Relaxed structures from a DFT study of (2,4-dimethylpentadienyl)(ethylcyclopentadienyl)ruthenium adsorbed on amorphous Al2O3 with 7.2 OH per nm²

They can include metastable forms and reference structures, such as a clean host or a free molecule. Learned potentials proposed many of the starting structures, and made any amorphous part.

A slab (Al36C14H34O61Ru), relaxed in r2SCAN+rVV10 with the first 52 atoms held:
146
Lattice="10.3634 0 0 -0.0736 10.699 0 0 0 36" pbc="T T F"
H 0.559 4.656 5
H 9.607 0.713 5.199
H 5.632 10.403 5.731
O 0.467 5.129 5.829
O 9.748 10.666 5.761
H 9.216 6.821 6.071
O 5.081 10.394 6.52
H 5.85 3.325 6.611
H 1.074 0.032 6.696
O 8.667 6.339 6.703
O 9.895 2.857 6.856
O 7.309 9.059 6.923
O 7.394 1.112 7.008
O 5.21 2.731 7.013
O 2.407 3.369 7.13
Al 9.449 4.684 7.081
Al 1.776 5.05 7.104
O 2.843 6.349 7.106
Al 8.641 10.293 7.097
O 1.708 0.529 7.281
Al 1.059 2.227 7.485
Al 5.694 1.061 7.626
O 7.882 4.029 7.639
O 9.609 8.793 7.656
Al 8.473 2.212 7.85
Al 5.698 9.097 7.78
Al 8.071 7.673 7.858
O 3.776 9.044 8.201
Al 3.864 3.176 8.336
O 0.419 4.942 8.326
O 9.387 0.712 8.424
Al 3.141 7.388 8.432
O 4.031 1.361 8.509
O 6.329 7.542 8.528
Al 2.936 10.63 8.5
O 5.972 10.427 8.972
Al 6.879 4.149 9.114
O 0.801 2.328 9.245
O 5.134 4.168 9.174
Al 10.305 8.272 9.16
O 1.593 7.613 9.329
O 9.011 7.104 9.36
O 7.605 2.534 9.503
O 2.728 4.054 9.619
Al 0.226 0.58 9.739
O 4.096 6.629 9.674
Al 0.954 4.024 9.782
O 1.936 10.629 9.955
O 7.274 5.504 10.122
Al 5.875 6.843 10.183
O 9.971 9.604 10.252
Al 4.009 4.947 10.604
Al 5.885 10.123 10.642
Al 8.895 5.934 10.702
O 10.051 4.543 10.951
Al 8.017 1.815 11.086
Al 1.983 7.262 11.081
O 9.743 1.326 11.213
O 6.368 8.45 11.196
O 4.386 10.534 11.501
O 6.888 0.555 11.574
O 2.475 5.646 11.572
O 5.234 5.97 11.618
O 0.258 7.408 11.654
Al 2.549 10.396 11.689
O 4.515 3.564 11.758
Al 10.094 9.115 11.897
O 2.719 8.534 12.058
O 7.642 3.127 12.177
O 2.31 1.422 12.336
O 8.606 5.914 12.515
O 0.869 10.226 12.539
Al 0.387 1.204 12.721
Al 3.496 2.589 12.827
Al 6.014 3.331 12.765
Al 9.656 4.342 12.809
Al 7.062 8.51 12.877
Al 5.342 0.228 13.048
O 8.812 8.604 12.956
O 0.312 2.917 13.322
Al 2.263 5.352 13.316
Al 5.125 6.149 13.318
O 5.076 1.912 13.486
O 0.54 5.497 13.536
Al 9.949 7.024 13.455
H 1.235 3.247 13.646
O 2.654 3.746 13.814
O 6.487 7.146 13.809
O 6.626 9.998 13.79
O 9.388 0.941 13.943
O 6.04 4.715 13.9
O 3.49 6.575 13.873
Al 2.832 8.335 13.93
O 3.894 9.957 13.901
Al 7.636 5.625 14.097
O 0.966 8.033 14.158
O 8.639 4.123 14.352
Al 8.037 10.662 14.68
Al 9.12 2.504 14.919
O 8.852 6.727 14.946
H 3.911 10.041 14.874
H 0.817 8.366 15.052
H 8.573 7.577 15.347
O 7.619 1.534 15.452
O 2.946 8.62 15.692
H 4.277 1.047 15.841
O 8.508 9.389 15.771
H 5.487 3.877 15.947
H 7.022 1.67 16.217
O 10.132 2.55 16.313
H 3.218 5.843 16.302
H 2.99 7.878 16.294
H 0.349 3.3 16.44
H 2.798 3.402 16.421
H 5.471 10.567 16.408
H 1.513 5.515 16.633
H 8.889 9.63 16.616
C 4.799 0.605 16.688
H 2.192 1.234 16.957
C 5.48 3.866 17.028
C 2.525 5.436 17.042
C 2.9 3.983 17.343
H 1.991 10.282 17.52
H 7.658 3.808 17.55
H 6.881 10.435 17.615
C 3.982 0.42 17.847
C 2.49 0.562 17.763
C 4.303 3.863 17.844
C 6.626 3.826 17.873
H 2.579 6.054 17.942
H 2.209 3.555 18.075
Ru 5.434 1.992 18.196
C 6.939 0.442 18.436
H 2.047 0.921 18.694
H 7.931 0.741 18.768
C 4.569 0.218 19.132
C 4.741 3.823 19.208
C 6.169 3.798 19.228
C 5.955 0.33 19.462
H 3.878 0.22 19.971
H 4.093 3.831 20.073
H 6.797 3.78 20.107
C 6.329 0.451 20.914
H 7.228 1.059 21.026
H 6.477 10.161 21.327
H 5.53 0.897 21.509

A slab (Al36C14H34O61Ru), relaxed in r2SCAN+rVV10 with the first 52 atoms held:
146
Lattice="10.3634 0 0 -0.0736 10.699 0 0 0 36" pbc="T T F"
H 0.559 4.656 5
H 9.607 0.713 5.199
H 5.632 10.403 5.731
O 0.467 5.129 5.829
O 9.748 10.666 5.761
H 9.216 6.821 6.071
O 5.081 10.394 6.52
H 5.85 3.325 6.611
H 1.074 0.032 6.696
O 8.667 6.339 6.703
O 9.895 2.857 6.856
O 7.309 9.059 6.923
O 7.394 1.112 7.008
O 5.21 2.731 7.013
O 2.407 3.369 7.13
Al 9.449 4.684 7.081
Al 1.776 5.05 7.104
O 2.843 6.349 7.106
Al 8.641 10.293 7.097
O 1.708 0.529 7.281
Al 1.059 2.227 7.485
Al 5.694 1.061 7.626
O 7.882 4.029 7.639
O 9.609 8.793 7.656
Al 8.473 2.212 7.85
Al 5.698 9.097 7.78
Al 8.071 7.673 7.858
O 3.776 9.044 8.201
Al 3.864 3.176 8.336
O 0.419 4.942 8.326
O 9.387 0.712 8.424
Al 3.141 7.388 8.432
O 4.031 1.361 8.509
O 6.329 7.542 8.528
Al 2.936 10.63 8.5
O 5.972 10.427 8.972
Al 6.879 4.149 9.114
O 0.801 2.328 9.245
O 5.134 4.168 9.174
Al 10.305 8.272 9.16
O 1.593 7.613 9.329
O 9.011 7.104 9.36
O 7.605 2.534 9.503
O 2.728 4.054 9.619
Al 0.226 0.58 9.739
O 4.096 6.629 9.674
Al 0.954 4.024 9.782
O 1.936 10.629 9.955
O 7.274 5.504 10.122
Al 5.875 6.843 10.183
O 9.971 9.604 10.252
Al 4.009 4.947 10.604
Al 5.886 10.124 10.643
Al 8.892 5.931 10.701
O 10.055 4.546 10.951
Al 8.018 1.815 11.087
Al 1.992 7.268 11.084
O 9.743 1.324 11.211
O 6.37 8.45 11.194
O 4.388 10.532 11.506
O 6.891 0.553 11.578
O 2.482 5.652 11.575
O 5.235 5.971 11.618
O 0.272 7.421 11.665
Al 2.549 10.399 11.691
O 4.519 3.564 11.753
Al 10.093 9.123 11.897
O 2.733 8.537 12.066
O 7.645 3.129 12.174
O 2.31 1.424 12.326
O 8.613 5.918 12.513
O 0.872 10.226 12.541
Al 0.385 1.206 12.72
Al 3.496 2.59 12.819
Al 6.018 3.336 12.759
Al 9.666 4.347 12.811
Al 7.065 8.509 12.873
Al 5.344 0.233 13.05
O 8.814 8.605 12.952
O 0.313 2.916 13.321
Al 2.269 5.354 13.318
Al 5.131 6.142 13.321
O 5.077 1.916 13.481
O 0.547 5.502 13.536
Al 9.96 7.031 13.453
H 1.244 3.247 13.642
O 2.648 3.743 13.799
O 6.492 7.145 13.804
O 6.617 9.989 13.795
O 9.379 0.939 13.932
O 6.049 4.712 13.903
O 3.499 6.572 13.885
Al 2.844 8.336 13.933
O 3.875 9.992 13.914
Al 7.643 5.627 14.097
O 0.987 8.034 14.175
O 8.65 4.129 14.353
Al 8.024 10.672 14.677
Al 9.123 2.504 14.911
O 8.86 6.738 14.942
H 3.881 10.082 14.883
H 0.879 8.26 15.108
H 8.577 7.591 15.333
O 7.596 1.552 15.421
H 5.128 3.057 15.568
O 2.975 8.593 15.708
O 8.506 9.415 15.784
H 7.01 1.673 16.198
O 10.144 2.493 16.296
H 5.369 6.267 16.282
H 3.18 7.839 16.262
H 0.397 3.209 16.444
H 2.953 1.755 16.527
H 9.112 9.653 16.489
C 4.763 3.089 16.58
H 7.139 4.472 16.745
H 4.912 10.026 16.686
H 6.82 6.942 17.038
C 3.601 2.418 17.083
C 5.982 6.259 17.187
H 6.613 10.172 17.28
C 6.454 4.839 17.516
C 5.575 10.425 17.451
C 5.299 3.896 17.635
H 7.911 0.642 18.009
H 5.367 6.661 17.996
H 3.077 9.783 18.089
Ru 5.366 1.751 18.203
C 3.419 2.812 18.439
H 7.027 4.851 18.448
C 7.503 1.492 18.54
H 8.159 2.358 18.502
C 4.464 3.721 18.777
C 5.018 10.386 18.766
C 3.677 9.745 18.999
H 2.629 2.476 19.095
H 3.81 8.688 19.254
H 4.616 4.186 19.74
C 6.785 1.308 19.761
H 3.128 10.221 19.814
C 5.71 0.371 19.855
H 7.396 3.178 20.613
H 5.156 0.375 20.79
C 7.053 2.197 20.945
H 7.849 1.768 21.562
H 6.17 2.328 21.572

A slab (Al36C14H34O61Ru), relaxed in r2SCAN+rVV10 with the first 52 atoms held:
146
Lattice="10.3634 0 0 -0.0736 10.699 0 0 0 36" pbc="T T F"
H 0.559 4.656 5
H 9.607 0.713 5.199
H 5.632 10.403 5.731
O 0.467 5.129 5.829
O 9.748 10.666 5.761
H 9.216 6.821 6.071
O 5.081 10.394 6.52
H 5.85 3.325 6.611
H 1.074 0.032 6.696
O 8.667 6.339 6.703
O 9.895 2.857 6.856
O 7.309 9.059 6.923
O 7.394 1.112 7.008
O 5.21 2.731 7.013
O 2.407 3.369 7.13
Al 9.449 4.684 7.081
Al 1.776 5.05 7.104
O 2.843 6.349 7.106
Al 8.641 10.293 7.097
O 1.708 0.529 7.281
Al 1.059 2.227 7.485
Al 5.694 1.061 7.626
O 7.882 4.029 7.639
O 9.609 8.793 7.656
Al 8.473 2.212 7.85
Al 5.698 9.097 7.78
Al 8.071 7.673 7.858
O 3.776 9.044 8.201
Al 3.864 3.176 8.336
O 0.419 4.942 8.326
O 9.387 0.712 8.424
Al 3.141 7.388 8.432
O 4.031 1.361 8.509
O 6.329 7.542 8.528
Al 2.936 10.63 8.5
O 5.972 10.427 8.972
Al 6.879 4.149 9.114
O 0.801 2.328 9.245
O 5.134 4.168 9.174
Al 10.305 8.272 9.16
O 1.593 7.613 9.329
O 9.011 7.104 9.36
O 7.605 2.534 9.503
O 2.728 4.054 9.619
Al 0.226 0.58 9.739
O 4.096 6.629 9.674
Al 0.954 4.024 9.782
O 1.936 10.629 9.955
O 7.274 5.504 10.122
Al 5.875 6.843 10.183
O 9.971 9.604 10.252
Al 4.009 4.947 10.604
Al 5.886 10.125 10.644
Al 8.894 5.933 10.701
O 10.053 4.544 10.951
Al 8.02 1.815 11.086
Al 1.988 7.263 11.082
O 9.747 1.327 11.213
O 6.37 8.451 11.197
O 4.388 10.535 11.509
O 6.891 0.556 11.574
O 2.478 5.647 11.572
O 5.235 5.97 11.617
O 0.265 7.412 11.657
Al 2.551 10.395 11.687
O 4.518 3.562 11.759
Al 10.096 9.116 11.897
O 2.727 8.534 12.06
O 7.647 3.127 12.177
O 2.314 1.421 12.338
O 8.61 5.916 12.514
O 0.874 10.224 12.535
Al 0.394 1.203 12.719
Al 3.5 2.588 12.83
Al 6.018 3.329 12.765
Al 9.66 4.343 12.808
Al 7.067 8.51 12.877
O 8.817 8.602 12.956
Al 5.346 0.227 13.056
O 0.314 2.916 13.324
Al 2.267 5.352 13.316
Al 5.131 6.148 13.317
O 5.079 1.912 13.493
O 0.544 5.497 13.535
Al 9.955 7.026 13.455
H 1.239 3.247 13.647
O 2.654 3.745 13.813
O 6.491 7.146 13.809
O 6.634 9.999 13.792
O 9.4 0.935 13.939
O 6.046 4.715 13.897
O 3.496 6.572 13.873
Al 2.84 8.333 13.933
O 3.91 9.949 13.918
Al 7.642 5.625 14.098
O 0.976 8.032 14.162
O 8.647 4.124 14.353
Al 8.046 10.666 14.68
Al 9.14 2.504 14.911
O 8.858 6.729 14.946
H 3.94 10.01 14.892
H 0.843 8.331 15.071
H 8.576 7.579 15.345
O 7.635 1.542 15.443
O 2.955 8.602 15.701
O 8.504 9.393 15.777
H 5.544 3.802 15.909
H 4.389 0.908 15.969
H 7.06 1.675 16.226
O 10.154 2.54 16.305
H 3.233 5.752 16.269
H 3.041 7.849 16.285
H 0.402 3.268 16.42
H 2.883 3.298 16.448
H 5.64 10.495 16.542
H 1.545 5.383 16.641
H 8.959 9.63 16.587
C 4.959 0.526 16.816
C 5.561 3.834 16.988
C 2.567 5.339 17.03
H 2.356 1.118 17.166
C 2.988 3.903 17.354
H 7.751 3.861 17.462
H 7.101 10.488 17.695
C 4.403 3.834 17.83
C 6.725 3.864 17.807
H 2.209 10.181 17.779
H 2.621 5.975 17.917
C 4.192 0.378 18.015
C 2.695 0.476 17.98
H 2.322 3.474 18.108
Ru 5.598 2.011 18.235
C 7.168 0.528 18.485
H 8.159 0.881 18.76
H 2.279 0.851 18.917
C 4.871 3.864 19.184
C 6.299 3.881 19.172
C 4.834 0.257 19.284
C 6.227 0.429 19.553
H 6.946 3.917 20.035
H 4.176 0.277 20.149
H 4.243 3.89 20.063
C 6.652 0.634 20.982
H 7.537 1.269 21.027
H 6.844 10.372 21.435
H 5.864 1.087 21.584

The free adsorbate (C14H20Ru), relaxed in r2SCAN+rVV10:
35
C14H20Ru
Ru 0.712 -0.234 -0.055
C -0.016 1.638 0.849
C -0.451 1.593 -0.515
C -1.857 1.704 -1.007
C -2.264 3.159 -1.253
C 0.728 1.571 -1.33
C 1.868 1.599 -0.486
C 1.413 1.639 0.869
H -0.664 1.697 1.711
H -1.964 1.132 -1.934
H -2.534 1.249 -0.279
H -1.613 3.623 -1.995
H -2.187 3.742 -0.333
H -3.292 3.224 -1.613
H 0.743 1.521 -2.409
H 2.896 1.572 -0.811
H 2.04 1.68 1.746
C 2.319 -1.67 0.175
C 1.387 -1.811 1.247
C 1.819 -1.615 2.675
C -0.005 -2.001 0.992
C -0.651 -1.892 -0.278
C -2.151 -1.794 -0.292
C 0.102 -1.742 -1.483
H 3.298 -1.297 0.465
H 2.359 -2.382 -0.637
H 2.683 -0.952 2.725
H 2.119 -2.572 3.112
H 1.022 -1.196 3.292
H -0.657 -2.001 1.861
H -2.547 -1.376 0.635
H -2.589 -2.788 -0.43
H -2.488 -1.176 -1.125
H 0.904 -2.418 -1.741
H -0.482 -1.425 -2.344
